Relaxed structures from a DFT study of interstitial B at the 30° Shockley partial in Si (Fd-3m)

They can include metastable forms and reference structures, such as a clean host or a free molecule. Learned potentials proposed many of the starting structures, and made any amorphous part.

The defect in the perfect supercell (BSi576, charge -1), relaxed in r2SCAN:
577
Lattice="20.0042 -18.8602 0 20.0042 18.8602 0 0 0 15.3993" pbc="T T T"
Si 22.228 -13.36 0
Si 24.451 -12.573 0.001
Si 17.782 -10.221 0
Si 24.451 -10.215 0.002
Si 13.337 -9.432 -0.001
Si 20.004 -9.433 0.001
Si 26.674 -9.427 0.004
Si 13.338 -7.074 0
Si 20.004 -7.075 0.002
Si 26.663 -7.069 0.006
Si 15.56 -6.288 0.001
Si 22.226 -6.287 0.003
Si 28.881 -6.277 0.014
Si 8.892 -3.929 -0.001
Si 15.561 -3.93 0.002
Si 22.228 -3.929 0.003
Si 11.115 -3.144 0.001
Si 17.783 -3.144 0.003
Si 24.45 -3.142 0.003
Si 31.126 -3.119 0.015
Si 4.447 -0.785 -0.001
Si 11.116 -0.786 0.002
Si 17.783 -0.786 0.003
Si 24.448 -0.784 0.002
Si 31.112 -0.767 0.006
Si 6.671 0 0
Si 13.338 0 0.003
Si 20.005 0.001 0.003
Si 26.67 0.002 0.001
Si 6.671 2.358 0.001
Si 13.338 2.358 0.003
Si 20.004 2.359 0.002
Si 26.67 2.36 -0.001
Si 8.893 3.144 0.002
Si 15.561 3.143 0.004
Si 22.226 3.145 0.001
Si 8.894 5.503 0.003
Si 15.561 5.501 0.004
Si 22.226 5.502 0
Si 11.116 6.289 0.003
Si 17.782 6.288 0.004
Si 24.448 6.288 -0.001
Si 11.114 8.649 0.004
Si 17.783 8.645 0.005
Si 13.341 9.422 0.008
Si 20.005 9.432 -0.001
Si 13.326 11.78 0.016
Si 20.007 11.79 -0.001
Si 15.562 12.621 0.003
Si 18.891 -15.719 1.922
Si 18.892 -13.361 1.924
Si 25.562 -13.36 1.927
Si 14.447 -12.58 1.921
Si 21.116 -12.575 1.925
Si 14.448 -10.22 1.923
Si 21.116 -10.217 1.926
Si 27.784 -10.216 1.928
Si 10.003 -9.432 1.923
Si 16.67 -9.433 1.924
Si 23.339 -9.43 1.927
Si 10.004 -7.074 1.923
Si 16.671 -7.075 1.926
Si 23.335 -7.072 1.929
Si 30.001 -7.072 1.928
Si 12.226 -6.288 1.924
Si 18.893 -6.288 1.927
Si 25.556 -6.284 1.931
Si 32.221 -6.285 1.934
Si 5.557 -3.928 1.923
Si 12.227 -3.929 1.926
Si 18.894 -3.93 1.928
Si 25.566 -3.927 1.925
Si 32.22 -3.93 1.933
Si 7.78 -3.144 1.925
Si 14.449 -3.144 1.927
Si 21.117 -3.143 1.928
Si 27.792 -3.139 1.922
Si 34.426 -3.126 1.909
Si 1.11 -0.785 1.921
Si 7.782 -0.786 1.926
Si 14.45 -0.786 1.928
Si 21.115 -0.785 1.928
Si 27.782 -0.783 1.926
Si 34.441 -0.774 1.923
Si 3.333 -0.001 1.923
Si 10.004 0 1.927
Si 16.672 -0.001 1.929
Si 23.337 0.001 1.927
Si 30.001 0.007 1.929
Si 36.671 -0.004 1.917
Si 3.334 2.357 1.924
Si 10.005 2.358 1.927
Si 16.672 2.357 1.929
Si 23.337 2.359 1.926
Si 30.005 2.361 1.923
Si 36.673 2.354 1.92
Si 5.557 3.142 1.926
Si 12.227 3.145 1.928
Si 18.894 3.144 1.929
Si 25.559 3.145 1.924
Si 32.235 3.122 1.909
Si 12.228 5.503 1.928
Si 18.893 5.501 1.928
Si 25.56 5.502 1.923
Si 32.232 5.486 1.916
Si 7.781 6.287 1.928
Si 14.452 6.286 1.93
Si 21.115 6.288 1.925
Si 27.783 6.288 1.922
Si 14.452 8.642 1.932
Si 21.116 8.646 1.924
Si 27.784 8.645 1.922
Si 10.002 9.432 1.929
Si 16.669 9.436 1.924
Si 23.338 9.432 1.922
Si 16.685 11.796 1.946
Si 23.34 11.789 1.922
Si 18.9 12.578 1.924
Si 25.562 12.575 1.922
Si 18.869 14.931 1.91
Si 21.098 15.718 1.912
Si 20.004 -16.503 3.848
Si 22.227 -15.718 3.849
Si 15.559 -13.361 3.847
Si 17.782 -12.575 3.849
Si 11.116 -10.222 3.845
Si 17.783 -10.217 3.85
Si 13.337 -9.433 3.848
Si 13.338 -7.075 3.849
Si 8.894 -6.288 3.848
Si 8.892 -3.93 3.85
Si 35.561 -3.926 3.831
Si 4.439 -3.143 3.844
Si 4.446 -0.786 3.848
Si 37.783 -0.783 3.844
Si -0.002 0 3.846
Si 6.669 -0.001 3.85
Si 26.669 0.002 3.85
Si 26.671 2.359 3.848
Si 33.338 2.36 3.847
Si 28.892 3.147 3.848
Si 35.562 3.142 3.846
Si 22.226 5.502 3.85
Si 28.894 5.503 3.847
Si 24.449 6.288 3.849
Si 31.12 6.279 3.842
Si 17.78 8.648 3.85
Si 24.449 8.646 3.848
Si 20.003 9.434 3.847
Si 26.672 9.432 3.847
Si 20.008 11.791 3.848
Si 26.674 11.789 3.847
Si 22.23 12.576 3.847
Si 22.216 14.933 3.84
Si 17.776 15.72 3.842
Si 22.228 -13.36 3.85
Si 24.451 -12.574 3.852
Si 24.45 -10.216 3.852
Si 20.005 -9.431 3.851
Si 26.673 -9.429 3.853
Si 20.004 -7.073 3.853
Si 26.67 -7.071 3.853
Si 15.56 -6.288 3.851
Si 22.225 -6.286 3.854
Si 28.891 -6.283 3.854
Si 15.562 -3.93 3.852
Si 22.23 -3.928 3.852
Si 28.891 -3.926 3.853
Si 11.115 -3.144 3.85
Si 17.784 -3.144 3.853
Si 24.452 -3.141 3.85
Si 31.11 -3.137 3.855
Si 11.116 -0.786 3.852
Si 17.784 -0.787 3.853
Si 24.448 -0.784 3.852
Si 31.114 -0.78 3.85
Si 13.338 0 3.853
Si 20.005 0 3.853
Si 33.335 0.006 3.851
Si 6.669 2.357 3.85
Si 13.339 2.358 3.853
Si 20.005 2.358 3.853
Si 8.892 3.143 3.852
Si 15.562 3.142 3.854
Si 22.226 3.145 3.851
Si 8.893 5.501 3.853
Si 15.562 5.499 3.854
Si 11.115 6.288 3.853
Si 17.782 6.289 3.853
Si 11.115 8.645 3.853
Si 13.336 9.432 3.853
Si 13.336 11.789 3.852
Si 15.556 12.579 3.851
Si 18.892 -15.717 5.773
Si 18.893 -13.36 5.774
Si 25.562 -13.36 5.776
Si 14.447 -12.576 5.773
Si 21.116 -12.574 5.775
Si 14.449 -10.218 5.774
Si 21.117 -10.216 5.776
Si 27.784 -10.215 5.778
Si 10.005 -9.436 5.773
Si 16.671 -9.431 5.775
Si 23.339 -9.43 5.777
Si 10.005 -7.077 5.773
Si 16.671 -7.073 5.776
Si 23.338 -7.072 5.778
Si 30.005 -7.071 5.777
Si 12.227 -6.288 5.774
Si 18.893 -6.287 5.777
Si 25.56 -6.284 5.778
Si 32.226 -6.284 5.775
Si 5.552 -3.927 5.771
Si 12.227 -3.93 5.775
Si 18.896 -3.929 5.779
Si 25.559 -3.927 5.778
Si 32.229 -3.927 5.773
Si 7.777 -3.144 5.772
Si 14.45 -3.144 5.777
Si 21.12 -3.143 5.779
Si 27.78 -3.141 5.777
Si 34.449 -3.138 5.769
Si 1.11 -0.785 5.771
Si 7.781 -0.786 5.774
Si 14.45 -0.786 5.778
Si 21.116 -0.786 5.778
Si 27.78 -0.783 5.775
Si 34.451 -0.783 5.771
Si 3.333 0 5.773
Si 10.004 0 5.776
Si 16.673 -0.001 5.779
Si 23.338 0.001 5.777
Si 30.001 0.005 5.772
Si 36.673 0.001 5.77
Si 3.335 2.357 5.774
Si 10.004 2.358 5.777
Si 16.672 2.356 5.779
Si 23.338 2.358 5.775
Si 30.003 2.361 5.772
Si 36.674 2.359 5.771
Si 5.558 3.143 5.775
Si 12.227 3.144 5.778
Si 18.893 3.145 5.779
Si 25.561 3.144 5.774
Si 32.226 3.145 5.772
Si 12.226 5.502 5.778
Si 18.892 5.503 5.777
Si 25.561 5.502 5.773
Si 32.228 5.501 5.772
Si 7.781 6.287 5.777
Si 14.449 6.287 5.777
Si 21.115 6.289 5.774
Si 27.784 6.289 5.772
Si 14.448 8.645 5.777
Si 21.114 8.647 5.772
Si 27.784 8.646 5.772
Si 10.002 9.432 5.777
Si 16.668 9.435 5.775
Si 23.337 9.433 5.772
Si 16.671 11.792 5.771
Si 23.343 11.79 5.77
Si 18.892 12.577 5.77
Si 25.564 12.575 5.772
Si 18.889 14.933 5.768
Si 21.111 15.718 5.769
Si 20.005 -16.502 7.697
Si 22.228 -15.717 7.699
Si 15.559 -13.361 7.698
Si 22.228 -13.36 7.7
Si 17.782 -12.575 7.699
Si 24.451 -12.574 7.701
Si 11.116 -10.222 7.701
Si 17.783 -10.217 7.7
Si 24.451 -10.216 7.702
Si 13.338 -9.433 7.7
Si 20.006 -9.43 7.702
Si 26.673 -9.429 7.702
Si 13.338 -7.075 7.7
Si 20.005 -7.073 7.702
Si 26.67 -7.071 7.702
Si 8.894 -6.288 7.697
Si 15.56 -6.288 7.701
Si 22.226 -6.286 7.702
Si 28.892 -6.283 7.7
Si 8.892 -3.93 7.697
Si 15.561 -3.93 7.702
Si 22.231 -3.928 7.705
Si 28.894 -3.927 7.7
Si 35.563 -3.924 7.709
Si 4.442 -3.143 7.697
Si 11.115 -3.144 7.699
Si 17.784 -3.144 7.703
Si 24.454 -3.141 7.706
Si 31.112 -3.135 7.693
Si 4.446 -0.786 7.697
Si 11.116 -0.786 7.701
Si 17.783 -0.787 7.703
Si 24.449 -0.784 7.702
Si 31.113 -0.779 7.695
Si 37.784 -0.783 7.696
Si 0 0 7.696
Si 6.67 -0.001 7.699
Si 13.338 0 7.702
Si 20.005 0 7.703
Si 26.67 0.003 7.7
Si 33.335 0.005 7.692
Si 6.67 2.357 7.7
Si 13.338 2.358 7.703
Si 20.005 2.358 7.702
Si 26.671 2.36 7.699
Si 33.338 2.36 7.696
Si 8.893 3.143 7.702
Si 15.561 3.144 7.702
Si 22.226 3.145 7.7
Si 28.893 3.147 7.697
Si 35.563 3.142 7.697
Si 8.893 5.501 7.702
Si 15.562 5.502 7.701
Si 22.226 5.502 7.699
Si 28.894 5.503 7.697
Si 11.115 6.288 7.702
Si 17.782 6.291 7.702
Si 24.449 6.288 7.698
Si 31.12 6.279 7.703
Si 11.114 8.646 7.702
Si 24.449 8.646 7.696
Si 17.78 8.652 7.701
Si 13.336 9.431 7.7
Si 20.004 9.434 7.699
Si 26.673 9.432 7.697
Si 13.336 11.788 7.697
Si 20.011 11.792 7.691
Si 26.674 11.789 7.697
Si 15.555 12.581 7.69
Si 22.232 12.577 7.694
Si 22.22 14.934 7.697
Si 17.778 15.722 7.693
Si 18.892 -15.718 9.622
Si 18.893 -13.361 9.624
Si 25.562 -13.359 9.627
Si 14.447 -12.579 9.625
Si 21.116 -12.574 9.626
Si 14.448 -10.22 9.625
Si 21.117 -10.217 9.626
Si 27.784 -10.215 9.627
Si 10.003 -9.432 9.623
Si 16.671 -9.433 9.626
Si 23.34 -9.429 9.627
Si 10.004 -7.074 9.623
Si 16.671 -7.075 9.626
Si 23.336 -7.071 9.627
Si 30.002 -7.072 9.625
Si 12.226 -6.287 9.625
Si 18.893 -6.288 9.627
Si 25.557 -6.284 9.625
Si 32.222 -6.282 9.614
Si 5.558 -3.928 9.62
Si 12.226 -3.929 9.625
Si 18.894 -3.93 9.628
Si 25.57 -3.926 9.631
Si 32.224 -3.929 9.615
Si 7.781 -3.144 9.622
Si 14.449 -3.144 9.626
Si 21.117 -3.143 9.628
Si 27.797 -3.138 9.632
Si 34.431 -3.124 9.63
Si 1.111 -0.785 9.621
Si 7.782 -0.786 9.624
Si 14.449 -0.786 9.627
Si 21.116 -0.786 9.628
Si 27.783 -0.782 9.625
Si 34.444 -0.772 9.62
Si 3.335 -0.001 9.622
Si 10.004 0.001 9.626
Si 16.672 0 9.628
Si 23.338 0.001 9.626
Si 30.002 0.008 9.617
Si 36.672 -0.002 9.621
Si 3.334 2.357 9.624
Si 10.004 2.359 9.627
Si 16.671 2.358 9.628
Si 23.337 2.359 9.625
Si 30.006 2.362 9.621
Si 36.674 2.355 9.622
Si 5.557 3.143 9.625
Si 12.227 3.146 9.628
Si 18.893 3.145 9.627
Si 25.559 3.145 9.624
Si 32.236 3.123 9.634
Si 12.227 5.505 9.628
Si 18.893 5.503 9.626
Si 25.56 5.502 9.623
Si 32.233 5.486 9.629
Si 7.781 6.287 9.627
Si 14.451 6.289 9.627
Si 21.116 6.288 9.624
Si 27.783 6.288 9.623
Si 14.45 8.647 9.624
Si 21.116 8.646 9.622
Si 27.784 8.645 9.622
Si 10.002 9.432 9.627
Si 16.668 9.441 9.629
Si 23.339 9.432 9.622
Si 16.691 11.801 9.592
Si 23.34 11.79 9.62
Si 18.907 12.581 9.616
Si 25.562 12.575 9.621
Si 18.878 14.934 9.622
Si 21.105 15.719 9.624
Si 20.005 -16.501 11.548
Si 22.229 -15.716 11.549
Si 15.558 -13.367 11.549
Si 17.78 -12.579 11.549
Si 11.115 -10.22 11.548
Si 13.337 -9.432 11.549
Si 13.337 -7.074 11.55
Si 26.664 -7.069 11.549
Si 8.892 -6.287 11.548
Si 28.883 -6.278 11.542
Si 8.892 -3.929 11.548
Si 4.447 -3.142 11.544
Si 11.115 -3.144 11.55
Si 31.136 -3.118 11.534
Si 4.448 -0.785 11.547
Si 31.116 -0.767 11.541
Si 37.793 -0.77 11.548
Si 0.006 0.005 11.546
Si 6.671 0 11.549
Si 26.671 0.003 11.549
Si 6.671 2.358 11.55
Si 26.67 2.36 11.548
Si 28.893 3.144 11.548
Si 35.56 3.134 11.549
Si 22.226 5.503 11.549
Si 28.894 5.501 11.548
Si 24.448 6.288 11.548
Si 31.119 6.282 11.548
Si 17.782 8.649 11.548
Si 24.449 8.646 11.547
Si 20.006 9.432 11.547
Si 26.672 9.431 11.547
Si 13.327 11.787 11.535
Si 20.008 11.789 11.542
Si 26.673 11.789 11.547
Si 15.57 12.613 11.539
Si 22.23 12.576 11.545
Si 22.228 14.933 11.543
Si 22.229 -13.359 11.55
Si 24.451 -12.573 11.552
Si 17.782 -10.22 11.551
Si 24.452 -10.215 11.553
Si 20.004 -9.433 11.551
Si 26.675 -9.427 11.552
Si 20.004 -7.074 11.552
Si 15.56 -6.288 11.551
Si 22.226 -6.287 11.552
Si 15.56 -3.93 11.552
Si 22.228 -3.929 11.552
Si 28.91 -3.922 11.564
Si 35.514 -3.782 11.629
Si 17.783 -3.144 11.552
Si 24.451 -3.141 11.552
Si 11.116 -0.786 11.551
Si 17.783 -0.786 11.552
Si 24.449 -0.784 11.551
Si 13.338 0 11.552
Si 20.005 0.001 11.552
Si 33.356 -0.046 11.579
Si 33.349 2.324 11.564
Si 13.338 2.359 11.552
Si 20.004 2.359 11.552
Si 8.893 3.144 11.552
Si 15.561 3.144 11.552
Si 22.226 3.145 11.55
Si 8.893 5.503 11.553
Si 15.56 5.502 11.552
Si 11.116 6.29 11.554
Si 17.782 6.29 11.55
Si 11.114 8.648 11.551
Si 13.339 9.422 11.552
Si 17.787 15.737 11.561
Si 34.401 -5.094 13.44
Si 18.876 -15.74 13.472
Si 18.884 -13.376 13.473
Si 25.565 -13.357 13.476
Si 14.447 -12.578 13.472
Si 21.109 -12.583 13.475
Si 14.448 -10.219 13.474
Si 21.113 -10.223 13.476
Si 27.788 -10.209 13.478
Si 10.003 -9.432 13.473
Si 16.671 -9.432 13.475
Si 23.337 -9.433 13.477
Si 10.004 -7.074 13.473
Si 16.671 -7.074 13.476
Si 23.335 -7.074 13.477
Si 29.961 -7.06 13.478
Si 12.226 -6.287 13.474
Si 18.893 -6.287 13.477
Si 25.558 -6.285 13.477
Si 32.205 -6.259 13.479
Si 5.556 -3.928 13.471
Si 12.226 -3.929 13.475
Si 18.894 -3.929 13.477
Si 25.56 -3.928 13.477
Si 32.312 -3.784 13.475
Si 7.779 -3.143 13.473
Si 14.449 -3.143 13.476
Si 21.117 -3.143 13.477
Si 27.782 -3.137 13.475
B 34.461 -3.074 13.474
Si 34.452 -0.992 13.473
Si 1.115 -0.782 13.471
Si 7.781 -0.786 13.474
Si 14.449 -0.785 13.477
Si 21.115 -0.785 13.477
Si 27.782 -0.782 13.474
Si 3.338 0.002 13.472
Si 10.004 0 13.476
Si 16.672 0 13.477
Si 23.338 0.001 13.476
Si 30.004 0.001 13.472
Si 36.64 -0.05 13.468
Si 36.653 2.32 13.47
Si 3.337 2.359 13.473
Si 10.004 2.358 13.477
Si 16.671 2.358 13.478
Si 23.337 2.359 13.475
Si 30.005 2.357 13.472
Si 5.56 3.145 13.475
Si 12.227 3.144 13.478
Si 18.893 3.146 13.477
Si 25.559 3.145 13.473
Si 32.23 3.135 13.471
Si 12.227 5.503 13.478
Si 18.892 5.504 13.476
Si 25.56 5.502 13.473
Si 32.23 5.494 13.472
Si 7.784 6.291 13.478
Si 14.45 6.287 13.478
Si 21.115 6.289 13.474
Si 27.782 6.287 13.472
Si 14.45 8.643 13.478
Si 21.116 8.646 13.473
Si 27.784 8.645 13.472
Si 10.011 9.439 13.478
Si 16.674 9.425 13.478
Si 23.338 9.432 13.472
Si 16.69 11.779 13.474
Si 23.34 11.789 13.471
Si 18.905 12.574 13.47
Si 25.562 12.575 13.471
Si 18.905 14.931 13.466
Si 21.123 15.721 13.468
Si 35.504 -3.786 15.303
Si 20.004 -16.501 15.396
Si 22.228 -15.716 15.398
Si 15.557 -13.368 15.395
Si 17.78 -12.58 15.397
Si 11.114 -10.22 15.397
Si 8.892 -6.287 15.398
Si 28.903 -3.923 15.39
Si 4.446 -3.143 15.397
Si 37.79 -0.774 15.389
Si 0.005 0.004 15.395
Si 33.352 -0.047 15.366
Si 33.347 2.323 15.379
Si 28.893 3.144 15.397
Si 35.559 3.132 15.393
Si 28.894 5.501 15.397
Si 31.118 6.282 15.396
Si 24.449 8.646 15.397
Si 26.672 9.431 15.397
Si 26.673 11.789 15.397
Si 22.229 12.576 15.396
Si 22.226 14.933 15.396
Si 17.777 15.734 15.365
